Relaxed structures: Fd-3m TiW(100) [bcc (100)] on P63/mmc Ti3Al(10-10)

4 cells of TiW(100) on 3 of Ti3Al(10-10), with [011] along [0001]; the film is strained by +3.1% and −4.0% in the plane and +0.8% along its normal. The learned potential PET-MAD placed the film on the substrate, for up to three pairs of terminations. DFT then relaxed up to 6 Å on each side of the interface, with the rest of the substrate held and the rest of the film rigid, and the same atoms of each slab alone.

The interface (18 Al, 86 Ti and 32 W atoms), relaxed in r2SCAN+rVV10:
136
Lattice="4.6238 0 0 0 17.2214 0 0 0 40.32" pbc="T T F"
Ti 3.464 1.369 7.105
Ti 3.464 4.375 7.102
Ti 3.464 7.109 7.105
Ti 3.464 10.115 7.102
Ti 3.464 12.85 7.105
Ti 3.464 15.856 7.102
Al 1.153 2.872 7.763
Al 1.153 8.613 7.763
Al 1.153 14.353 7.763
Ti 1.155 0.002 7.887
Ti 1.155 5.742 7.887
Ti 1.155 11.482 7.887
Ti 3.466 2.871 9.404
Ti 3.466 8.611 9.404
Ti 3.466 14.352 9.404
Al 3.465 0.002 9.497
Al 3.465 5.742 9.497
Al 3.465 11.483 9.497
Ti 1.155 1.414 10.261
Ti 1.153 4.33 10.261
Ti 1.155 7.154 10.261
Ti 1.153 10.07 10.261
Ti 1.155 12.895 10.261
Ti 1.153 15.811 10.261
Ti 3.468 1.405 11.959
Ti 3.468 4.335 11.959
Ti 3.468 7.146 11.959
Ti 3.468 10.076 11.959
Ti 3.468 12.886 11.959
Ti 3.468 15.816 11.959
Al 1.156 0 12.77
Ti 1.156 2.87 12.805
Al 1.156 5.74 12.77
Ti 1.156 8.611 12.805
Al 1.156 11.481 12.77
Ti 1.156 14.351 12.805
Ti 3.468 0 14.393
Al 3.468 2.87 14.427
Ti 3.468 5.74 14.393
Al 3.468 8.611 14.427
Ti 3.468 11.481 14.393
Al 3.468 14.351 14.427
Ti 1.156 1.465 15.239
Ti 1.156 4.276 15.239
Ti 1.156 7.205 15.239
Ti 1.156 10.016 15.239
Ti 1.156 12.946 15.239
Ti 1.156 15.756 15.239
Ti 3.468 1.502 16.923
Ti 3.468 4.236 16.923
Ti 3.47 7.239 16.923
Ti 3.47 15.721 16.923
Ti 3.47 10.074 16.961
Ti 3.47 12.886 16.961
Ti 1.158 5.756 17.654
Al 1.158 8.674 17.671
Al 1.158 14.286 17.671
Ti 1.158 17.204 17.654
Al 1.156 2.869 17.889
Ti 1.159 11.48 18.021
Al 3.469 0.052 19.224
Al 3.469 5.687 19.224
Ti 3.471 8.627 19.261
Ti 3.471 14.333 19.261
Ti 1.155 7.11 19.84
Ti 1.156 15.85 19.84
Ti 3.466 2.869 19.944
Al 3.473 11.48 20.168
Ti 1.158 1.181 20.268
Ti 1.158 4.558 20.268
Ti 1.161 9.705 20.333
Ti 1.161 13.255 20.333
Ti 3.476 0.31 21.881
Ti 3.476 5.427 21.882
Ti 3.478 8.981 21.911
Ti 3.477 13.977 21.911
W 1.178 2.869 22.134
W 1.169 11.479 22.19
W 1.172 7.21 22.319
W 1.171 15.747 22.319
Ti 3.486 2.868 23.463
Ti 3.481 11.479 23.527
W 1.17 0.757 23.665
W 1.171 4.98 23.666
W 1.169 9.387 23.694
W 1.169 13.57 23.694
Ti 3.484 7.18 23.846
Ti 3.483 15.778 23.846
Ti 1.172 2.868 25.203
Ti 1.17 11.479 25.219
W 3.482 0.758 25.274
W 3.483 4.979 25.274
Ti 1.171 7.167 25.295
W 3.482 9.368 25.296
W 3.482 13.59 25.296
Ti 1.171 15.791 25.295
Ti 1.17 0.733 26.875
W 3.483 2.868 26.855
Ti 1.17 5.003 26.875
W 3.483 7.165 26.879
Ti 1.17 9.337 26.885
W 3.482 11.479 26.871
Ti 1.17 13.621 26.885
W 3.483 15.792 26.879
Ti 3.482 0.715 28.464
W 1.17 2.868 28.467
Ti 3.482 5.021 28.464
W 1.17 7.173 28.467
Ti 3.482 9.326 28.464
W 1.17 11.479 28.467
Ti 3.482 13.631 28.464
W 1.17 15.784 28.467
W 1.171 0.714 30.044
W 1.171 5.02 30.044
W 1.171 9.325 30.044
W 1.171 13.63 30.044
Ti 3.48 2.867 30.078
Ti 3.48 7.172 30.078
Ti 3.48 11.478 30.078
Ti 3.48 15.783 30.078
W 3.483 0.713 31.656
Ti 1.172 2.865 31.684
W 3.483 5.019 31.656
Ti 1.172 7.17 31.684
W 3.483 9.324 31.656
Ti 1.172 11.476 31.684
W 3.483 13.629 31.656
Ti 1.172 15.781 31.684
W 3.484 2.866 33.039
W 3.484 7.171 33.039
W 3.484 11.477 33.039
W 3.484 15.782 33.039
Ti 1.176 0.712 33.281
Ti 1.176 5.017 33.281
Ti 1.176 9.322 33.281
Ti 1.176 13.628 33.281

The strained slab of Fd-3m TiW(100) [bcc (100)] alone (32 Ti and 32 W atoms), relaxed in r2SCAN+rVV10:
64
Lattice="4.6238 0 0 0 17.2214 0 0 0 25.6" pbc="T T F"
Ti 3.49 0.714 7.243
Ti 3.49 5.019 7.243
Ti 3.49 9.324 7.243
Ti 3.49 13.63 7.243
W 1.178 2.866 7.47
W 1.178 7.172 7.47
W 1.178 11.477 7.47
W 1.178 15.782 7.47
W 1.178 0.714 8.833
Ti 3.49 2.867 8.773
W 1.178 5.019 8.833
Ti 3.49 7.172 8.773
W 1.178 9.325 8.833
Ti 3.49 11.477 8.774
W 1.178 13.63 8.833
Ti 3.49 15.782 8.773
W 3.49 0.714 10.409
Ti 1.178 2.867 10.38
W 3.49 5.019 10.409
Ti 1.178 7.172 10.38
W 3.49 9.325 10.41
Ti 1.178 11.477 10.38
W 3.49 13.63 10.41
Ti 1.178 15.783 10.38
Ti 1.178 0.715 12.024
W 3.49 2.867 12.011
Ti 1.178 5.02 12.024
W 3.49 7.172 12.011
Ti 1.178 9.325 12.024
W 3.49 11.478 12.011
Ti 1.178 13.631 12.024
W 3.49 15.783 12.011
Ti 3.489 0.714 13.593
W 1.177 2.867 13.596
Ti 3.489 5.02 13.593
W 1.177 7.173 13.596
Ti 3.489 9.325 13.593
W 1.177 11.478 13.596
Ti 3.489 13.63 13.593
W 1.177 15.783 13.596
W 1.178 0.714 15.174
Ti 3.487 2.866 15.208
W 1.178 5.019 15.174
Ti 3.487 7.172 15.208
W 1.178 9.324 15.174
Ti 3.487 11.477 15.208
W 1.178 13.63 15.174
Ti 3.487 15.782 15.208
W 3.49 0.712 16.786
Ti 1.18 2.864 16.813
W 3.49 5.018 16.786
Ti 1.18 7.17 16.813
W 3.49 9.323 16.786
Ti 1.18 11.475 16.813
W 3.49 13.628 16.786
Ti 1.18 15.78 16.813
W 3.491 2.865 18.168
W 3.491 7.17 18.168
W 3.491 11.476 18.168
W 3.491 15.781 18.168
Ti 1.183 0.711 18.41
Ti 1.183 5.016 18.41
Ti 1.183 9.322 18.41
Ti 1.183 13.627 18.41

The interface (18 Al, 86 Ti and 32 W atoms), relaxed in r2SCAN+rVV10:
136
Lattice="4.6238 0 0 0 17.2214 0 0 0 40.32" pbc="T T F"
Ti 3.467 0.005 7.028
Ti 3.467 5.745 7.028
Ti 3.467 11.486 7.028
Al 3.466 2.874 7.067
Al 3.466 8.614 7.067
Al 3.466 14.355 7.067
Ti 1.154 1.465 7.881
Ti 1.161 4.28 7.882
Ti 1.154 7.205 7.881
Ti 1.161 10.021 7.882
Ti 1.154 12.946 7.881
Ti 1.161 15.761 7.882
Ti 3.465 1.438 9.517
Ti 3.468 4.302 9.519
Ti 3.465 7.178 9.517
Ti 3.468 10.043 9.519
Ti 3.465 12.919 9.517
Ti 3.468 15.783 9.519
Ti 1.156 0.003 10.376
Al 1.152 2.872 10.35
Ti 1.156 5.743 10.376
Al 1.152 8.612 10.35
Ti 1.156 11.484 10.376
Al 1.152 14.353 10.35
Al 3.468 0 11.995
Ti 3.468 2.87 11.961
Al 3.468 5.74 11.995
Ti 3.468 8.611 11.961
Al 3.468 11.481 11.995
Ti 3.468 14.351 11.961
Ti 1.156 1.405 12.807
Ti 1.156 4.335 12.807
Ti 1.156 7.146 12.807
Ti 1.156 10.076 12.807
Ti 1.156 12.886 12.807
Ti 1.156 15.816 12.807
Ti 3.468 1.405 14.498
Ti 3.468 4.335 14.498
Ti 3.468 7.146 14.498
Ti 3.468 10.076 14.498
Ti 3.468 12.886 14.498
Ti 3.468 15.816 14.498
Al 1.156 0 15.31
Ti 1.156 2.87 15.344
Al 1.156 5.74 15.31
Ti 1.156 8.611 15.344
Al 1.156 11.481 15.31
Ti 1.156 14.351 15.344
Al 3.468 2.859 16.949
Ti 3.468 5.727 16.937
Al 3.47 8.535 16.966
Al 3.47 14.415 16.973
Ti 3.468 17.214 16.97
Ti 3.47 11.472 17.074
Ti 1.156 4.319 17.641
Ti 1.158 13.095 17.649
Ti 1.156 1.41 17.662
Ti 1.158 9.841 17.65
Ti 1.159 7.136 18.008
Ti 1.159 15.794 18.034
Ti 3.466 4.385 19.334
Ti 3.474 9.896 19.322
Ti 3.473 13.011 19.303
Ti 3.467 1.376 19.386
Ti 1.163 11.447 19.451
Al 1.152 2.879 19.821
Ti 3.475 7.196 20.22
Ti 3.475 15.711 20.204
Ti 1.161 0.301 20.429
Ti 1.162 5.424 20.427
Al 1.162 8.954 20.413
Al 1.162 13.921 20.41
Ti 3.475 13.229 21.929
Ti 3.478 0.934 22.048
Ti 3.479 4.666 22.007
Ti 3.476 9.62 21.953
W 1.165 11.426 22.091
W 1.167 7.135 22.238
W 1.167 15.735 22.215
W 1.172 2.792 22.305
Ti 3.479 7.125 23.569
W 1.166 9.275 23.644
W 1.166 13.578 23.628
Ti 3.479 15.705 23.568
W 1.168 0.623 23.729
W 1.168 4.992 23.716
Ti 3.478 11.427 23.789
Ti 3.481 2.816 23.877
W 3.48 0.609 25.32
Ti 1.169 2.813 25.334
W 3.48 5.004 25.316
Ti 1.168 7.141 25.257
W 3.479 9.252 25.273
Ti 1.167 11.426 25.272
W 3.479 13.59 25.272
Ti 1.168 15.69 25.251
Ti 1.168 0.64 26.907
W 3.48 2.809 26.902
Ti 1.168 4.974 26.908
W 3.48 7.125 26.887
Ti 1.167 9.27 26.89
W 3.479 11.42 26.867
Ti 1.167 13.57 26.893
W 3.48 15.711 26.884
Ti 3.479 0.655 28.477
W 1.167 2.808 28.48
Ti 3.479 4.96 28.477
W 1.167 7.113 28.48
Ti 3.479 9.266 28.477
W 1.167 11.419 28.48
Ti 3.479 13.571 28.477
W 1.167 15.724 28.48
W 1.168 0.654 30.058
Ti 3.477 2.807 30.092
W 1.168 4.96 30.058
Ti 3.477 7.112 30.092
W 1.168 9.265 30.058
Ti 3.477 11.418 30.092
W 1.168 13.57 30.058
Ti 3.477 15.723 30.092
W 3.48 0.653 31.67
Ti 1.169 2.805 31.697
W 3.48 4.958 31.67
Ti 1.169 7.11 31.697
W 3.48 9.264 31.67
Ti 1.169 11.416 31.697
W 3.48 13.569 31.67
Ti 1.169 15.721 31.697
W 3.481 2.806 33.052
W 3.481 7.111 33.052
W 3.481 11.416 33.052
W 3.481 15.722 33.052
Ti 1.173 0.652 33.294
Ti 1.173 4.957 33.294
Ti 1.173 9.262 33.294
Ti 1.173 13.568 33.294
